Relaxed point defects in LaInNi4 (F-43m)

Each is one defect in a periodic cell, named by the atoms that it adds and removes. Nearby atoms may have rearranged, and its site needn't be the most stable one. Unless it was free, the lattice is the bulk crystal's, which may come from another functional.

One interstitial H atom (HIn2La2Ni8), relaxed in r2SCAN with the lattice free:
13
Lattice="-3.5987 0 3.5987 3.5987 0 3.5987 0 7.1886 0" pbc="T T T"
Ni 0.888 4.494 0.896
In 1.795 1.786 1.803
Ni 2.702 4.494 2.71
Ni 0.888 6.266 2.71
Ni -0.854 0.802 2.753
La -0.004 3.595 3.602
La 3.594 7.165 3.602
Ni 0.845 0.802 4.451
Ni 2.745 2.77 4.451
Ni -0.897 6.266 4.494
H 1.795 1.786 5.401
In 1.795 5.38 5.401
Ni 0.845 2.77 6.352
